Relaxed surfaces of CdNiIn4 (I4/mcm)

Miller indices refer to the conventional cell with roughly a = 6.8 Å, c = 11.1 Å. A slab's termination, or an adsorbate's site, needn't be the most stable one. Unless it was free, the lattice is the bulk crystal's, which may come from another functional.

A (110) slab (4 Cd, 16 In and 4 Ni atoms), relaxed in RPBE with the first 10 atoms held:
24
Lattice="7.5609 0 0 -1.0968 7.4809 0 0 0 22.7103" pbc="T T F"
In 5.735 0.368 10.577
In 5.058 3.372 10.577
In 2.603 5.494 10.577
In -0.467 5.728 10.577
In 2.844 0.809 12.133
In 0.388 2.931 12.133
Cd 0 0 13.049
Ni 5.396 1.87 13.049
Cd 3.232 3.74 13.049
Ni 1.068 5.611 13.049
In 6.189 4.452 7.317
In 3.507 6.769 7.317
Cd 3.243 3.754 7.861
Cd 6.453 7.468 7.861
Ni 5.396 1.87 8.349
Ni 1.068 5.611 8.349
In 2.761 0.881 8.976
In 0.471 2.86 8.976
In 6.111 4.52 14.013
In 3.585 6.702 14.013
In 6.928 1.723 15.618
In 3.865 2.018 15.618
In 1.436 4.117 15.618
In 0.7 7.104 15.618

A (110) slab (4 Cd, 16 In and 4 Ni atoms), relaxed in RPBE with the first 12 atoms held:
24
Lattice="7.5609 0 0 -1.0968 7.4809 0 0 0 22.7103" pbc="T T F"
In 6.189 4.452 6.067
In 3.507 6.769 6.067
Cd 3.243 3.754 6.611
Cd 6.453 7.468 6.611
Ni 5.396 1.87 7.099
Ni 1.068 5.611 7.099
In 2.761 0.881 7.726
In 0.471 2.86 7.726
In 5.735 0.368 9.327
In 5.058 3.372 9.327
In 2.603 5.494 9.327
In -0.467 5.728 9.327
In 2.822 0.828 10.855
In 0.41 2.912 10.855
Ni 5.396 1.87 11.658
Ni 1.068 5.611 11.658
Cd 3.234 3.743 11.865
Cd 6.462 7.479 11.865
In 6.13 4.503 12.717
In 3.566 6.718 12.717
In 6.915 1.738 14.38
In 3.878 2.002 14.38
In 1.419 4.127 14.38
In 0.717 7.094 14.38

A (110) slab with H added as an adsorbate (4 Cd, 1 H, 16 In and 4 Ni atoms), relaxed in RPBE with the first 12 atoms held:
25
Lattice="7.5609 0 0 -1.0968 7.4809 0 0 0 22.7103" pbc="T T F"
In 6.928 1.723 5.842
In 3.865 2.018 5.842
In 1.436 4.117 5.842
In 0.7 7.104 5.842
In 6.111 4.52 7.447
In 3.585 6.702 7.447
Cd 0 0 8.412
Ni 5.396 1.87 8.412
Cd 3.232 3.74 8.412
Ni 1.068 5.611 8.412
In 2.844 0.809 9.327
In 0.388 2.931 9.327
In 2.615 5.493 10.849
In -0.48 5.73 10.836
In 5.722 0.367 10.89
In 5.063 3.359 10.898
In 0.497 2.892 12.427
In 2.759 0.834 12.495
Ni 1.047 5.588 13.082
Ni 5.439 1.863 13.249
Cd 7.551 0 13.541
Cd 3.23 3.723 13.55
In 6.218 4.446 14.173
In 3.491 6.715 14.167
H 5.678 2.076 14.738

A (110) slab with H added as an adsorbate (4 Cd, 1 H, 16 In and 4 Ni atoms), relaxed in RPBE with the first 12 atoms held:
25
Lattice="7.5609 0 0 -1.0968 7.4809 0 0 0 22.7103" pbc="T T F"
In 6.928 1.723 5.842
In 3.865 2.018 5.842
In 1.436 4.117 5.842
In 0.7 7.104 5.842
In 6.111 4.52 7.447
In 3.585 6.702 7.447
Cd 0 0 8.412
Ni 5.396 1.87 8.412
Cd 3.232 3.74 8.412
Ni 1.068 5.611 8.412
In 2.844 0.809 9.327
In 0.388 2.931 9.327
In 5.096 3.46 10.714
In 5.802 0.377 10.902
In 2.614 5.462 10.878
In -0.435 5.826 10.976
In 0.532 2.399 12.465
In 3.114 0.596 12.748
Ni 5.375 2.104 12.961
Ni 1.106 5.123 13.102
Cd 3.302 3.702 13.544
In 6.17 4.487 13.837
In 6.073 0.073 14.359
H 1.749 4.68 14.453
Cd 0.352 6.94 14.952

A (110) slab with CO added as an adsorbate (1 C, 4 Cd, 16 In, 4 Ni and 1 O atoms), relaxed in RPBE with the first 12 atoms held:
26
Lattice="7.5609 0 0 -1.0968 7.4809 0 0 0 22.7103" pbc="T T F"
In 6.928 1.723 5.842
In 3.865 2.018 5.842
In 1.436 4.117 5.842
In 0.7 7.104 5.842
In 6.111 4.52 7.447
In 3.585 6.702 7.447
Cd 0 0 8.412
Ni 5.396 1.87 8.412
Cd 3.232 3.74 8.412
Ni 1.068 5.611 8.412
In 2.844 0.809 9.327
In 0.388 2.931 9.327
In 2.628 5.497 10.807
In -0.48 5.725 10.812
In 5.724 0.382 10.905
In 5.082 3.372 10.899
In 2.786 0.818 12.453
In 0.464 2.922 12.452
Ni 1.085 5.612 13.035
Ni 5.401 1.848 13.436
Cd 0.04 0.075 13.477
Cd 3.224 3.665 13.466
In 6.257 4.654 14.108
In 3.478 6.569 14.095
C 5.394 1.871 15.208
O 5.389 1.887 16.378

A (110) slab (4 Cd, 16 In and 4 Ni atoms), relaxed in RPBE with the first 12 atoms held:
24
Lattice="7.5609 0 0 -1.0968 7.4809 0 0 0 22.7103" pbc="T T F"
In 6.928 1.723 5.842
In 3.865 2.018 5.842
In 1.436 4.117 5.842
In 0.7 7.104 5.842
In 6.111 4.52 7.447
In 3.585 6.702 7.447
Cd 0 0 8.412
Ni 5.396 1.87 8.412
Cd 3.232 3.74 8.412
Ni 1.068 5.611 8.412
In 2.844 0.809 9.327
In 0.388 2.931 9.327
In 5.734 0.359 10.857
In 5.06 3.383 10.857
In 2.614 5.5 10.856
In -0.479 5.723 10.857
In 2.765 0.88 12.491
In 0.47 2.866 12.491
Ni 5.398 1.871 13.081
Ni 1.069 5.615 13.08
Cd 3.253 3.764 13.575
Cd 6.447 7.462 13.575
In 6.197 4.449 14.157
In 3.503 6.777 14.155
